Relaxed crystal structures

Mg3ZnO4 (Pmmm), relaxed in r2SCAN:
{"group": "Pmmm", "cell": {"a": 2.988, "b": 4.219, "c": 5.968}, "sites": [["Zn", "1a", 0, 0, 0], ["Mg", "1c", 0, 0, 0.5], ["Mg", "2t", 0.5, 0.5, 0.2499], ["O", "1e", 0, 0.5, 0], ["O", "1g", 0, 0.5, 0.5], ["O", "2s", 0.5, 0, 0.2553]]}

Mg3ZnO4 (Cmmm), relaxed in r2SCAN:
{"group": "Cmmm", "cell": {"a": 11.944, "b": 5.97, "c": 4.22}, "sites": [["Zn", "4g", 0.1233, 0, 0], ["Mg", "4g", 0.3734, 0, 0], ["Mg", "4j", 0, 0.2505, 0.5], ["Mg", "4f", 0.25, 0.25, 0.5], ["O", "4i", 0, 0.2567, 0], ["O", "4e", 0.25, 0.25, 0], ["O", "4h", 0.1242, 0, 0.5], ["O", "4h", 0.3742, 0, 0.5]]}

Mg3ZnO4 (C2/m), relaxed in r2SCAN:
{"group": "C2/m", "cell": {"a": 8.439, "b": 8.44, "c": 13.353, "beta": 108.39}, "sites": [["Zn", "4e", 0.25, 0.25, 0], ["Zn", "4i", 0.8333, 0, 0.1669], ["Zn", "4i", 0.1672, 0, 0.3337], ["Mg", "2a", 0, 0, 0], ["Mg", "2b", 0, 0.5, 0], ["Mg", "4i", 0.3335, 0, 0.1676], ["Mg", "8j", 0.0833, 0.2497, 0.1668], ["Mg", "4i", 0.6665, 0, 0.3325], ["Mg", "8j", 0.4172, 0.2502, 0.3342], ["Mg", "2c", 0, 0, 0.5], ["Mg", "2d", 0, 0.5, 0.5], ["Mg", "4f", 0.25, 0.25, 0.5], ["O", "4i", 0.251, 0, 0.0016], ["O", "4g", 0, 0.2501, 0], ["O", "4i", 0.0847, 0, 0.1645], ["O", "4i", 0.5803, 0, 0.1661], ["O", "8j", 0.3346, 0.2476, 0.1695], ["O", "4i", 0.4196, 0, 0.3339], ["O", "4i", 0.9155, 0, 0.3355], ["O", "8j", 0.1668, 0.2526, 0.3334], ["O", "4i", 0.2511, 0, 0.5019], ["O", "4h", 0, 0.2501, 0.5]]}

Mg3ZnO4 (Cm), relaxed in r2SCAN:
{"group": "Cm", "cell": {"a": 8.44, "b": 8.44, "c": 13.352, "beta": 108.38}, "sites": [["Zn", "4b", 0.25, 0.2498, 0], ["Zn", "2a", 0.8333, 0, 0.1673], ["Zn", "2a", 0.1669, 0, 0.3337], ["Zn", "2a", 0.5003, 0, 0.5002], ["Zn", "2a", 0.8341, 0, 0.667], ["Mg", "2a", -0.0003, 0, 0.0003], ["Mg", "2a", 0.5005, 0, 0.0003], ["Mg", "2a", 0.3327, 0, 0.1661], ["Mg", "4b", 0.0833, 0.2497, 0.1669], ["Mg", "2a", 0.6664, 0, 0.3328], ["Mg", "4b", 0.4172, 0.25, 0.3344], ["Mg", "2a", 0.0007, 0, 0.5011], ["Mg", "4b", 0.2503, 0.25, 0.5003], ["Mg", "2a", 0.3342, 0, 0.6676], ["Mg", "4b", 0.0833, 0.2503, 0.666], ["Mg", "2a", 0.1668, 0, 0.8335], ["Mg", "2a", 0.6671, 0, 0.8335], ["Mg", "4b", 0.4169, 0.2501, 0.8335], ["O", "2a", 0.25, 0, -0.0002], ["O", "2a", 0.749, 0, -0.0016], ["O", "4b", 0.0002, 0.2501, 0.0004], ["O", "2a", 0.0846, 0, 0.1644], ["O", "2a", 0.5802, 0, 0.1661], ["O", "4b", 0.3346, 0.2476, 0.1694], ["O", "2a", 0.4183, 0, 0.3321], ["O", "2a", 0.9154, 0, 0.3355], ["O", "4b", 0.1669, 0.2526, 0.3338], ["O", "2a", 0.2489, 0, 0.5021], ["O", "2a", 0.7518, 0, 0.4987], ["O", "4b", 0.0003, 0.2472, 0.5004], ["O", "2a", 0.0864, 0, 0.6671], ["O", "2a", 0.5822, 0, 0.6686], ["O", "4b", 0.3335, 0.2474, 0.6665], ["O", "2a", 0.4172, 0, 0.8342], ["O", "2a", 0.9183, 0, 0.8361], ["O", "4b", 0.1655, 0.2499, 0.8308]]}
